Relaxed point defects in Li5SiGa11Sb6Se9S3 (P1)

Each is one defect in a periodic cell, named by the atoms that it adds and removes. Nearby atoms may have rearranged, and its site needn't be the most stable one. Unless it was free, the lattice is the bulk crystal's, which may come from another functional.

One Se vacancy (Ga22Li10S6Sb12Se17Si2, charge +2), relaxed in r2SCAN+rVV10:
69
Lattice="-6.1431 -10.6396 0.0137 0.0093 -0.0229 13.5469 -12.1731 -0.0102 6.7651" pbc="T T T"
Sb -6.185 -8.174 2.348
Sb -2.204 -1.355 2.316
Se -4.115 -4.771 2.617
Ga -8.349 -9.506 3.147
Ga -6.081 -5.805 3.49
Ga -4.21 -2.532 3.557
S -8.017 -2.429 5.628
Sb -8.298 -9.532 5.757
S -4.164 -2.434 5.814
Se -6.095 -5.911 5.88
Ga -13.962 -8.27 6.041
Se -10.167 -6.066 6.008
S -12.188 -9.534 6.101
Se -14.213 -5.963 6.056
Ga -9.941 -1.408 6.381
Ga -6.156 -8.234 6.52
Ga -2.25 -1.415 6.474
Ga -10.369 -8.325 6.813
Ga -12.125 -4.965 6.777
Li -8.129 -4.659 6.75
Li -4.061 -4.648 6.803
Sb -6.188 -8.222 9.135
Sb -9.982 -1.445 9.056
Sb -2.193 -1.352 9.099
Se -10.395 -8.358 9.242
Se -12.156 -4.959 9.191
Se -4.128 -4.755 9.386
Se -8.092 -4.669 9.433
Se -6.203 -1.444 9.355
Ga -8.356 -9.487 9.896
Ga -12.233 -2.655 9.879
Ga -16.504 -9.71 10.064
Ga -6.077 -5.837 10.221
Li -10.127 -6.036 10.265
Si -7.967 -2.531 10.281
Ga -4.204 -2.537 10.312
Li -14.217 -5.749 10.364
Li -11.941 -9.892 10.627
S -8.007 -2.451 12.416
Sb -8.307 -9.531 12.52
Sb -12.187 -2.62 12.494
Sb -16.093 -9.507 12.592
Se -6.12 -5.92 12.629
S -4.177 -2.406 12.572
Se -14.185 -6.078 12.842
Se -10.181 -6.082 12.813
S -12.192 -9.521 12.974
Ga -9.946 -1.442 13.181
Ga -2.253 -1.412 13.236
Ga -6.16 -8.234 13.267
Li -8.156 -4.68 13.53
Ga -10.369 -8.346 13.635
Ga -12.166 -5.001 13.58
Li -4.166 -4.604 13.577
Ga -13.954 -8.322 13.657
Sb -9.994 -1.424 15.837
Se -12.192 -4.947 15.992
Se -14.151 -8.378 16.085
Se -10.319 -8.343 16.056
Se -6.172 -1.492 16.116
Se -8.078 -4.687 16.211
Ga -16.197 -9.535 16.617
Ga -12.204 -2.642 16.639
Li -14.275 -5.977 16.98
Li -10.141 -6.005 17.002
Si -7.97 -2.531 17.025
Li -12.187 -9.764 17.136
Sb -16.183 -9.546 19.247
Sb -12.178 -2.605 19.261

One Se vacancy (Ga22Li10S6Sb12Se17Si2, charge -2), loosely relaxed in r2SCAN+rVV10:
69
Lattice="-6.1431 -10.6396 0.0137 0.0093 -0.0229 13.5469 -12.1731 -0.0102 6.7651" pbc="T T T"
Sb -6.19 -8.306 2.361
Sb -2.537 -1.438 2.399
Se -4.031 -4.871 2.639
Ga -8.383 -9.566 3.114
Ga -6.071 -5.867 3.37
Si -7.142 -2.213 3.616
Ga -4.668 -2.725 3.764
Sb -8.305 -9.542 5.745
Se -6.111 -5.96 5.813
S -7.762 -2.463 5.753
S -12.19 -9.439 6.017
Se -14.181 -6.045 5.979
Se -10.167 -6.017 5.999
S -4.085 -2.521 5.987
Ga -9.775 -1.477 6.311
Ga -6.128 -8.267 6.491
Ga -2.228 -1.412 6.539
Ga -14.032 -8.337 6.74
Ga -12.185 -4.945 6.75
Li -8.09 -4.656 6.737
Ga -10.376 -8.307 6.777
Li -4.072 -4.745 6.83
Sb -10.094 -1.44 9.017
Sb -6.17 -8.259 9.125
Se -14.148 -8.412 9.174
Se -10.366 -8.317 9.223
Se -12.222 -4.906 9.181
Sb -2.295 -1.336 9.152
Se -4.154 -4.771 9.423
Se -6.302 -1.446 9.43
Se -8.122 -4.703 9.45
Ga -12.398 -2.586 9.848
Ga -16.152 -9.557 9.851
Ga -8.362 -9.478 9.908
Li -14.198 -6.101 10.225
Ga -6.104 -5.881 10.24
Li -10.203 -5.992 10.252
Si -8.102 -2.54 10.294
Ga -4.305 -2.531 10.338
Li -12.261 -9.659 10.409
S -8.145 -2.491 12.423
Sb -16.12 -9.539 12.481
Sb -8.323 -9.544 12.537
Sb -12.198 -2.582 12.48
Se -6.117 -5.989 12.648
S -4.167 -2.501 12.602
Se -14.175 -6.07 12.782
Se -10.179 -6.029 12.822
S -12.184 -9.462 12.868
Ga -6.113 -8.337 13.291
Ga -10.034 -1.379 13.324
Ga -2.268 -1.439 13.308
Ga -14.026 -8.35 13.556
Ga -10.377 -8.31 13.611
Ga -12.198 -4.958 13.582
Li -8.109 -4.671 13.599
Li -4.058 -4.73 13.592
Sb -9.866 -1.528 15.943
Se -14.197 -8.365 15.972
Se -10.302 -8.25 16.044
Se -12.198 -4.873 15.991
Se -7.824 -4.394 16.211
Ga -16.179 -9.633 16.583
Ga -12.215 -2.499 16.599
Li -9.987 -5.796 16.933
Li -14.239 -6.016 16.966
Li -12.27 -9.549 17.125
Sb -16.101 -9.572 19.228
Sb -12.149 -2.573 19.253

One Se vacancy (Ga22Li10S6Sb12Se17Si2, charge -1, atomic moments summing to 0.5 μB), relaxed in r2SCAN+rVV10:
69
Lattice="-6.1431 -10.6396 0.0137 0.0093 -0.0229 13.5469 -12.1731 -0.0102 6.7651" pbc="T T T"
Sb -6.154 -8.34 2.356
Sb -2.529 -1.419 2.385
Se -4.129 -4.796 2.636
Ga -8.361 -9.557 3.119
Ga -6.083 -5.935 3.396
Si -7.329 -2.42 3.579
Ga -4.711 -2.626 3.68
Sb -8.314 -9.543 5.748
S -7.867 -2.461 5.719
Se -6.116 -5.989 5.824
S -4.183 -2.474 5.921
Se -14.197 -6.057 5.994
Se -10.187 -6.03 6.036
S -12.197 -9.449 6.064
Ga -9.857 -1.46 6.362
Ga -6.126 -8.299 6.506
Ga -2.281 -1.418 6.502
Li -8.097 -4.676 6.742
Ga -14.032 -8.336 6.787
Ga -10.376 -8.321 6.814
Ga -12.207 -4.963 6.776
Li -4.096 -4.712 6.79
Sb -10.078 -1.445 9.046
Sb -6.138 -8.293 9.134
Sb -2.227 -1.369 9.125
Se -14.133 -8.378 9.214
Se -10.339 -8.346 9.246
Se -12.243 -4.91 9.2
Se -4.15 -4.776 9.392
Se -8.101 -4.721 9.431
Se -6.269 -1.454 9.411
Ga -16.114 -9.562 9.874
Ga -8.333 -9.513 9.906
Ga -12.392 -2.594 9.871
Li -14.266 -6.042 10.221
Li -10.2 -5.999 10.222
Ga -6.086 -5.9 10.228
Si -8.06 -2.563 10.273
Ga -4.264 -2.546 10.32
Li -12.251 -9.671 10.424
S -8.115 -2.524 12.408
Sb -8.318 -9.553 12.529
Sb -16.104 -9.545 12.5
Sb -12.209 -2.58 12.502
Se -6.112 -5.999 12.637
S -4.171 -2.505 12.584
Se -14.191 -6.054 12.78
Se -10.194 -6.03 12.779
S -12.189 -9.467 12.884
Ga -6.115 -8.34 13.282
Ga -9.984 -1.405 13.283
Ga -2.287 -1.438 13.293
Ga -14.017 -8.329 13.557
Ga -10.375 -8.303 13.573
Ga -12.2 -4.969 13.566
Li -8.126 -4.721 13.561
Li -4.074 -4.728 13.576
Sb -9.78 -1.503 15.925
Se -14.172 -8.326 15.978
Se -10.225 -8.203 16.002
Se -12.183 -4.899 15.984
Se -7.926 -4.563 16.216
Ga -16.119 -9.607 16.618
Ga -12.138 -2.554 16.62
Li -14.254 -5.985 16.978
Li -10.05 -5.846 17.005
Li -12.182 -9.183 17.238
Sb -16.092 -9.572 19.256
Sb -12.17 -2.594 19.268

One Se vacancy (Ga22Li10S6Sb12Se17Si2, charge +1, atomic moments summing to 0.5 μB), relaxed in r2SCAN+rVV10:
69
Lattice="-6.1431 -10.6396 0.0137 0.0093 -0.0229 13.5469 -12.1731 -0.0102 6.7651" pbc="T T T"
Sb -2.109 -1.284 2.261
Sb -6.117 -8.222 2.391
Se -4.158 -4.79 2.552
Ga -8.304 -9.441 3.163
Ga -6.087 -5.865 3.553
Ga -3.649 -2.799 3.654
S -8.052 -2.471 5.631
Sb -8.298 -9.496 5.77
S -4.127 -2.47 5.767
Se -6.112 -5.909 5.932
Se -14.168 -6.075 5.99
Se -10.169 -6.061 5.994
S -12.196 -9.487 6.124
Ga -9.952 -1.389 6.485
Ga -2.234 -1.367 6.495
Ga -6.123 -8.254 6.557
Ga -12.177 -4.976 6.73
Ga -14.006 -8.333 6.833
Ga -10.388 -8.326 6.842
Li -8.165 -4.669 6.842
Li -4.043 -4.697 6.852
Sb -9.978 -1.362 9.121
Sb -2.278 -1.317 9.108
Sb -6.131 -8.251 9.173
Se -12.216 -4.898 9.154
Se -14.093 -8.364 9.254
Se -10.337 -8.314 9.263
Se -4.117 -4.765 9.433
Se -6.205 -1.455 9.383
Se -8.096 -4.689 9.472
Ga -16.103 -9.472 9.922
Ga -8.331 -9.461 9.912
Ga -12.16 -2.614 9.868
Li -14.236 -6.044 10.19
Li -10.205 -5.989 10.23
Ga -6.074 -5.86 10.256
Si -7.988 -2.53 10.272
Ga -4.245 -2.541 10.346
Li -12.22 -9.679 10.434
S -8.038 -2.469 12.413
Sb -16.123 -9.52 12.542
Sb -8.291 -9.52 12.528
Sb -12.202 -2.619 12.489
S -4.16 -2.428 12.606
Se -6.11 -5.928 12.664
Se -14.216 -6.079 12.763
Se -10.23 -6.094 12.771
S -12.215 -9.524 12.883
Ga -9.971 -1.429 13.165
Ga -2.207 -1.428 13.164
Ga -6.123 -8.257 13.309
Li -8.208 -4.712 13.432
Ga -12.218 -5.016 13.541
Li -4.016 -4.685 13.458
Ga -10.404 -8.371 13.57
Ga -14.006 -8.35 13.573
Sb -9.979 -1.37 15.826
Se -12.189 -4.878 15.948
Se -10.297 -8.353 16.002
Se -14.131 -8.334 16.001
Se -8 -4.727 16.124
Ga -12.245 -2.535 16.548
Ga -16.105 -9.497 16.713
Li -10.134 -6.019 16.943
Li -14.22 -5.999 16.986
Li -12.216 -9.302 17.298
Si -9.059 -3.185 17.447
Sb -12.14 -2.615 19.193
Sb -16.102 -9.527 19.327

One Se vacancy (Ga22Li10S6Sb12Se17Si2), relaxed in r2SCAN+rVV10:
69
Lattice="-6.1431 -10.6396 0.0137 0.0093 -0.0229 13.5469 -12.1731 -0.0102 6.7651" pbc="T T T"
Sb -6.014 -8.255 2.342
Sb -2.19 -1.344 2.315
Se -4.129 -4.732 2.602
Ga -8.241 -9.49 3.131
Ga -6.081 -5.856 3.415
Ga -4.203 -2.512 3.567
Li -12.3 -9.642 3.842
S -8.124 -2.496 5.597
Sb -8.347 -9.514 5.752
Se -6.142 -5.923 5.826
S -4.15 -2.458 5.825
Se -10.289 -6.115 6.004
Se -14.305 -6.22 6.279
S -12.36 -9.525 6.393
Ga -6.1 -8.275 6.409
Ga -10.05 -1.456 6.393
Ga -2.25 -1.397 6.465
Li -8.223 -4.724 6.689
Ga -12.278 -5.058 6.821
Li -4.073 -4.69 6.782
Ga -10.48 -8.368 6.87
Ga -14.246 -8.504 7.235
Sb -9.961 -1.279 9.042
Sb -6.114 -8.247 9.061
Sb -2.193 -1.346 9.096
Se -12.121 -4.887 9.235
Se -10.318 -8.307 9.296
Se -4.074 -4.781 9.403
Se -8.069 -4.663 9.363
Se -6.17 -1.441 9.351
Ga -15.65 -9.23 9.459
Ga -8.292 -9.481 9.897
Ga -12.169 -2.552 9.875
Ga -6.065 -5.859 10.17
Si -7.991 -2.51 10.199
Li -10.096 -5.98 10.285
Li -14.218 -5.829 10.263
Ga -4.198 -2.55 10.319
Li -12.019 -9.798 10.546
Sb -16.029 -9.432 12.248
S -8.07 -2.491 12.343
Sb -8.329 -9.542 12.518
Sb -12.167 -2.567 12.495
Se -6.141 -5.962 12.577
S -4.198 -2.45 12.58
Se -14.181 -6.052 12.772
Se -10.194 -6.081 12.837
S -12.225 -9.491 12.918
Ga -9.927 -1.303 13.087
Ga -2.276 -1.428 13.227
Ga -6.17 -8.282 13.274
Li -8.149 -4.693 13.489
Li -4.126 -4.679 13.545
Ga -10.399 -8.367 13.629
Ga -14.046 -8.335 13.596
Ga -12.188 -4.973 13.559
Sb -9.977 -1.372 15.787
Se -14.103 -8.344 16.025
Se -12.24 -4.939 15.979
Se -10.277 -8.392 16.059
Se -8.076 -4.682 16.158
Se -6.179 -1.416 16.213
Ga -12.185 -2.627 16.617
Ga -16.108 -9.493 16.65
Li -10.167 -6.02 16.975
Si -7.992 -2.531 17.004
Li -14.264 -6.065 17.17
Sb -12.258 -2.7 19.247
Sb -16.179 -9.583 19.264
